Relaxed surfaces of LiBiO3 (C2/m)

Miller indices refer to the conventional cell with roughly a = 5.6 Å, b = 9.4 Å, c = 5.3 Å, beta = 113.9°. A slab's termination, or an adsorbate's site, needn't be the most stable one. Unless it was free, the lattice is the bulk crystal's, which may come from another functional.

A (001) slab (4 Bi, 4 Li and 12 O atoms), relaxed in r2SCAN:
20
Lattice="5.5188 0 0 -2.6882 4.8198 0 0 0 22.635" pbc="T T F"
Li 0.007 0.012 7.439
O 1.014 1.727 7.758
O 3.755 3.12 7.769
O 0.896 4.799 7.769
Bi 2.795 1.597 8.886
Bi 0.033 3.219 8.886
O 1.935 0.008 9.985
O -0.936 1.693 9.985
O 1.811 3.083 10.076
Li 0.044 0.075 10.603
Li 1.702 2.898 12.032
O 2.766 4.71 12.559
O 2.682 1.28 12.65
O -0.189 2.965 12.65
Bi 4.469 1.376 13.749
Bi -0.975 4.574 13.749
O 0.732 1.246 14.877
O 3.681 2.994 14.866
O 0.822 4.673 14.866
Li 1.739 2.961 15.196

A (001) slab with OH added as an adsorbate (4 Bi, 1 H, 4 Li and 13 O atoms, net moment 1 μB), relaxed in r2SCAN with the first 10 atoms held:
22
Lattice="5.5188 0 0 -2.6882 4.8198 0 0 0 22.635" pbc="T T F"
Li 0.007 0.012 6.189
O 1.014 1.727 6.508
O 3.755 3.12 6.519
O 0.896 4.799 6.519
Bi 2.795 1.597 7.636
Bi 0.033 3.219 7.636
O 1.935 0.008 8.735
O -0.936 1.693 8.735
O 1.811 3.083 8.826
Li 0.044 0.075 9.353
Li 1.716 2.911 10.801
O 2.771 4.705 11.3
O 2.708 1.288 11.391
O -0.197 2.965 11.373
Bi 4.49 1.383 12.5
Bi -0.965 4.576 12.468
O 0.751 1.223 13.61
O 0.831 4.672 13.592
O 3.756 2.999 13.666
Li 1.765 2.94 14.196
H -0.35 3.282 15.305
O 0.545 3.494 15.639

A (001) slab with OH added as an adsorbate (4 Bi, 1 H, 4 Li and 13 O atoms, net moment 0.9 μB), relaxed in r2SCAN with the first 10 atoms held:
22
Lattice="5.5188 0 0 -2.6882 4.8198 0 0 0 22.635" pbc="T T F"
Li 0.007 0.012 6.189
O 1.014 1.727 6.508
O 3.755 3.12 6.519
O 0.896 4.799 6.519
Bi 2.795 1.597 7.636
Bi 0.033 3.219 7.636
O 1.935 0.008 8.735
O -0.936 1.693 8.735
O 1.811 3.083 8.826
Li 0.044 0.075 9.353
Li 1.69 2.923 10.788
O 2.692 4.705 11.304
O 2.651 1.28 11.407
O -0.151 2.984 11.401
Bi 4.448 1.435 12.384
Bi -1.091 4.567 12.582
O 3.593 2.829 13.668
O 1.052 4.517 13.722
O 0.543 1.258 13.783
Li 1.756 2.771 14.207
H 4.99 0.407 14.934
O 1.484 4.685 15.103

A (001) slab with OH added as an adsorbate (4 Bi, 1 H, 4 Li and 13 O atoms, net moment 1 μB), relaxed in r2SCAN with the first 10 atoms held:
22
Lattice="5.5188 0 0 -2.6882 4.8198 0 0 0 22.635" pbc="T T F"
Li 0.007 0.012 6.189
O 1.014 1.727 6.508
O 3.755 3.12 6.519
O 0.896 4.799 6.519
Bi 2.795 1.597 7.636
Bi 0.033 3.219 7.636
O 1.935 0.008 8.735
O -0.936 1.693 8.735
O 1.811 3.083 8.826
Li 0.044 0.075 9.353
Li 1.634 2.928 10.791
O 2.689 4.715 11.304
O 2.561 1.348 11.426
O -0.241 2.951 11.395
Bi 4.37 1.369 12.381
Bi -0.99 4.523 12.606
O 0.946 4.715 13.649
O 0.697 1.609 13.769
O 3.709 2.853 13.795
Li 1.832 3.119 14.222
H -0.585 2.308 14.953
O 0.295 1.88 15.138

A (001) slab (4 Bi, 4 Li and 12 O atoms), relaxed in HSE06+D4 with the first 10 atoms held:
20
Lattice="5.5188 0 0 -2.6882 4.8198 0 0 0 22.635" pbc="T T F"
Li 0.007 0.012 6.189
O 1.014 1.727 6.508
O 3.755 3.12 6.519
O 0.896 4.799 6.519
Bi 2.795 1.597 7.636
Bi 0.033 3.219 7.636
O 1.935 0.008 8.735
O -0.936 1.693 8.735
O 1.811 3.083 8.826
Li 0.044 0.075 9.353
Li 1.7 2.894 10.76
O 2.788 4.748 11.273
O 2.701 1.298 11.366
O -0.183 2.991 11.366
Bi 4.484 1.402 12.438
Bi -0.96 4.599 12.438
O 0.743 1.265 13.541
O 3.698 3.019 13.53
O 0.835 4.7 13.53
Li 1.754 2.987 13.855

A (001) slab with OH added as an adsorbate (4 Bi, 1 H, 4 Li and 13 O atoms, net moment 1 μB), relaxed in HSE06+D4 with the first 10 atoms held:
22
Lattice="5.5188 0 0 -2.6882 4.8198 0 0 0 22.635" pbc="T T F"
Li 0.007 0.012 6.189
O 1.014 1.727 6.508
O 3.755 3.12 6.519
O 0.896 4.799 6.519
Bi 2.795 1.597 7.636
Bi 0.033 3.219 7.636
O 1.935 0.008 8.735
O -0.936 1.693 8.735
O 1.811 3.083 8.826
Li 0.044 0.075 9.353
Li 1.715 2.908 10.768
O 2.714 1.303 11.347
O -0.191 2.978 11.334
O 2.786 4.72 11.258
Bi 4.495 1.393 12.422
Bi -0.952 4.591 12.398
O 0.752 1.229 13.509
O 0.836 4.7 13.497
O 3.775 3.01 13.575
Li 1.769 2.968 14.074
H -0.365 3.197 15.205
O 0.52 3.39 15.579
